Relaxed structures: P21/m Nb2Se3(10-1) on P-4m2 Ga2AsP(100) [zincblende (110)]

2 cells of Nb2Se3(10-1) on 3 of Ga2AsP(100), with [010] along [011]; the film is strained by −1.5% and −3.7% in the plane and +1.9% along its normal. The learned potential PET-MAD placed the film on the substrate, for up to three pairs of terminations. DFT then relaxed up to 6 Å on each side of the interface, with the rest of the substrate held and the rest of the film rigid, and the same atoms of each slab alone.

The interface (18 As, 36 Ga, 16 Nb, 18 P and 24 Se atoms), relaxed in r2SCAN+rVV10:
112
Lattice="3.9122 5.5611 0 -7.8245 5.5611 0 0 0 48" pbc="T T F"
As 0 0.17 7.144
As -3.912 5.731 7.144
As 0 5.731 7.144
Ga -5.869 4.547 7.879
Ga -1.956 4.547 7.879
Ga 1.956 4.547 7.879
Ga 0.007 1.435 9.266
Ga -3.906 6.996 9.266
Ga 0.007 6.996 9.266
P -1.951 2.784 9.413
P -5.863 8.345 9.413
P -1.951 8.345 9.413
As 0.004 0.038 11.305
As -3.908 5.599 11.305
As 0.004 5.599 11.305
Ga -1.952 4.15 11.363
Ga 1.96 4.15 11.363
Ga -1.952 9.711 11.363
Ga 0 1.439 13.29
P -1.956 2.781 13.29
P 1.956 2.781 13.29
Ga -3.912 7 13.29
Ga 0 7 13.29
P -1.956 8.342 13.29
As 0 0 15.247
Ga -1.956 4.122 15.247
Ga 1.956 4.122 15.247
As -3.912 5.561 15.247
As 0 5.561 15.247
Ga -1.956 9.683 15.247
Ga 0 1.439 17.203
P -1.956 2.781 17.203
P 1.956 2.781 17.203
Ga -3.912 7 17.203
Ga 0 7 17.203
P -1.956 8.342 17.203
As 0 0 19.159
Ga -1.956 4.122 19.159
Ga 1.956 4.122 19.159
As -3.912 5.561 19.159
As 0 5.561 19.159
Ga -1.956 9.683 19.159
Ga 0 1.439 21.115
P -1.956 2.781 21.115
P 1.956 2.781 21.115
Ga -3.912 7 21.115
Ga 0 7 21.115
P -1.956 8.342 21.115
As 0 0 23.071
Ga -1.956 4.122 23.071
Ga 1.956 4.122 23.071
As -3.912 5.561 23.071
As 0 5.561 23.071
Ga -1.956 9.683 23.071
Ga -0.016 1.415 25.038
P -1.962 2.767 25.002
Ga -3.89 7.026 25.034
Ga -0.004 6.992 25.026
P -5.885 8.314 25.013
P -1.934 8.374 25.047
Ga -2.038 4.192 26.882
Ga 1.931 4.003 27.026
Ga -5.788 4.178 27.018
As 0.002 5.479 26.955
As -3.903 5.697 27.049
As -3.951 11.018 26.958
P -2.006 2.754 28.742
Ga -0.1 7.116 28.693
Ga -0.04 1.47 28.755
P -5.81 8.133 28.915
P -1.832 8.579 29.027
Ga -3.6 6.928 29.215
Se -2.496 3.7 31.063
Se 2.953 6.094 31.051
Se -0.527 6.421 31.133
Se 1.037 3.334 31.276
Se -5.568 5.789 31.473
Se -3.61 8.594 31.661
Nb -3.088 6.105 31.843
Nb -1.14 8.914 31.834
Nb -0.652 4.356 32.85
Nb 1.476 7.244 32.783
Nb 0.418 1.523 32.983
Nb 2.501 4.48 33.015
Nb -4.882 5.385 33.981
Nb -2.878 8.199 34.069
Se -2.396 5.732 34.324
Se -0.388 8.507 34.305
Se 0.862 5.503 34.608
Se -1.049 2.664 34.689
Se -5.439 7.902 34.788
Se -3.478 10.681 34.851
Se -4.716 5.306 37.075
Se -2.76 8.087 37.075
Se -1.303 4.956 37.258
Se 0.653 7.737 37.258
Se 0.001 1.94 37.495
Se 1.957 4.721 37.495
Nb -5.31 7.81 37.807
Nb -3.354 10.591 37.807
Nb -2.817 6.036 38.957
Nb -0.861 8.817 38.957
Nb -1.878 3.282 39.077
Nb 0.078 6.062 39.077
Nb 0.657 1.489 39.87
Nb 2.613 4.269 39.87
Se -4.703 7.39 40.355
Se -2.747 10.171 40.355
Se 0.165 3.916 40.756
Se -3.359 4.343 40.828
Se 2.121 6.697 40.756
Se -1.403 7.124 40.828

The strained slab of P21/m Nb2Se3(10-1) alone (16 Nb and 24 Se atoms), relaxed in r2SCAN+rVV10:
40
Lattice="3.9122 5.5611 0 -7.8245 5.5611 0 0 0 23.04" pbc="T T F"
Se 0.696 3.377 6.645
Se -2.794 3.78 6.64
Se 2.653 6.158 6.645
Se -0.838 6.561 6.64
Se -5.748 5.867 7.101
Se -3.792 8.648 7.101
Nb -3.272 6.202 7.577
Nb -1.316 8.983 7.577
Nb -0.812 4.454 8.366
Nb 1.144 7.235 8.366
Nb 0.2 1.649 8.508
Nb 2.156 4.429 8.508
Nb -5.137 5.441 9.641
Nb -3.181 8.221 9.641
Se -2.628 5.753 9.983
Se -0.672 8.533 9.983
Se -1.327 2.739 10.184
Se 0.629 5.519 10.184
Se -5.731 7.944 10.35
Se -3.775 10.725 10.35
Se -5.007 5.349 12.633
Se -3.051 8.129 12.633
Se -1.594 4.999 12.816
Se 0.362 7.779 12.816
Se -0.291 1.982 13.053
Se 1.666 4.763 13.053
Nb -5.601 7.852 13.365
Nb -3.645 10.633 13.365
Nb -3.108 6.078 14.515
Nb -1.152 8.859 14.515
Nb -2.169 3.324 14.635
Nb -0.213 6.104 14.635
Nb 0.366 1.531 15.428
Nb 2.322 4.311 15.428
Se -4.994 7.432 15.913
Se -3.038 10.213 15.913
Se -0.126 3.958 16.314
Se 1.83 6.739 16.314
Se -3.65 4.386 16.386
Se -1.694 7.166 16.386

The interface (18 As, 36 Ga, 16 Nb, 18 P and 24 Se atoms), relaxed in r2SCAN+rVV10:
112
Lattice="3.9122 5.5611 0 -7.8245 5.5611 0 0 0 48" pbc="T T F"
P -1.956 2.947 6.863
P 1.956 2.947 6.863
P -1.956 8.508 6.863
Ga -0.001 1.808 7.404
Ga -3.914 7.369 7.404
Ga -0.001 7.369 7.404
Ga -1.951 4.116 8.93
Ga 1.961 4.116 8.93
Ga -1.951 9.678 8.93
As -3.907 5.553 8.974
As 0.005 5.552 8.974
As -3.907 11.114 8.974
Ga 0.002 1.443 10.945
P -1.955 2.796 10.931
P 1.958 2.796 10.931
Ga -3.91 7.005 10.945
Ga 0.002 7.005 10.945
P -1.955 8.357 10.931
As 0 0 12.892
Ga -1.956 4.122 12.892
Ga 1.956 4.122 12.892
As -3.912 5.561 12.892
As 0 5.561 12.892
Ga -1.956 9.683 12.892
Ga 0 1.439 14.848
P -1.956 2.781 14.848
P 1.956 2.781 14.848
Ga -3.912 7 14.848
Ga 0 7 14.848
P -1.956 8.342 14.848
As 0 0 16.804
Ga -1.956 4.122 16.804
Ga 1.956 4.122 16.804
As -3.912 5.561 16.804
As 0 5.561 16.804
Ga -1.956 9.683 16.804
Ga 0 1.439 18.76
P -1.956 2.781 18.76
P 1.956 2.781 18.76
Ga -3.912 7 18.76
Ga 0 7 18.76
P -1.956 8.342 18.76
As 0 0 20.716
Ga -1.956 4.122 20.716
Ga 1.956 4.122 20.716
As -3.912 5.561 20.716
As 0 5.561 20.716
Ga -1.956 9.683 20.716
Ga 0 1.439 22.673
P -1.956 2.781 22.673
P 1.956 2.781 22.673
Ga -3.912 7 22.673
Ga 0 7 22.673
P -1.956 8.342 22.673
As 0.005 0.025 24.643
Ga -1.952 4.147 24.598
Ga 1.961 4.141 24.604
Ga -1.953 9.7 24.594
As -3.913 5.589 24.652
As 0.008 5.593 24.677
P -1.942 2.776 26.546
P -1.95 8.324 26.539
P 1.961 2.79 26.565
Ga 0.015 1.432 26.654
Ga -3.912 6.987 26.677
Ga 0.009 7.001 26.714
Ga -5.851 4.521 28.048
Ga -1.948 4.524 28.076
Ga 1.972 4.52 28.137
As 0.037 0.172 28.75
As -3.901 5.71 28.785
As -0.007 5.723 28.847
Se -3.981 8.728 31.427
Se 0.384 3.511 31.512
Se 2.353 6.363 31.547
Se -5.903 5.942 31.635
Se -0.626 8.439 31.904
Se -2.587 5.658 31.951
Nb -2.068 3.211 32.42
Nb -0.108 5.994 32.358
Nb 2.377 4.236 33.194
Nb 0.369 1.449 33.266
Nb -4.339 7.088 33.376
Nb -2.557 9.654 33.367
Nb -1.956 5.225 34.47
Nb -0.016 7.996 34.452
Se -1.431 2.762 34.831
Se 0.548 5.534 34.784
Se -5.962 8.08 35.028
Se -4.018 10.83 35.05
Se -4.502 4.937 35.187
Se -2.534 7.711 35.245
Se -1.808 5.118 37.486
Se 0.148 7.899 37.486
Se -0.352 1.988 37.67
Se 1.604 4.768 37.67
Se -4.917 7.313 37.907
Se -2.961 10.093 37.907
Nb -4.359 4.841 38.218
Nb -2.403 7.622 38.218
Nb -1.865 3.067 39.368
Nb 0.091 5.848 39.368
Nb 1.029 3.093 39.489
Nb 2.985 5.874 39.489
Nb -4.26 6.862 40.282
Nb -2.304 9.642 40.282
Se -3.751 4.421 40.767
Se -1.795 7.202 40.767
Se -0.451 4.155 41.24
Se -6.708 6.508 41.168
Se 1.505 6.936 41.24
Se -4.752 9.289 41.168
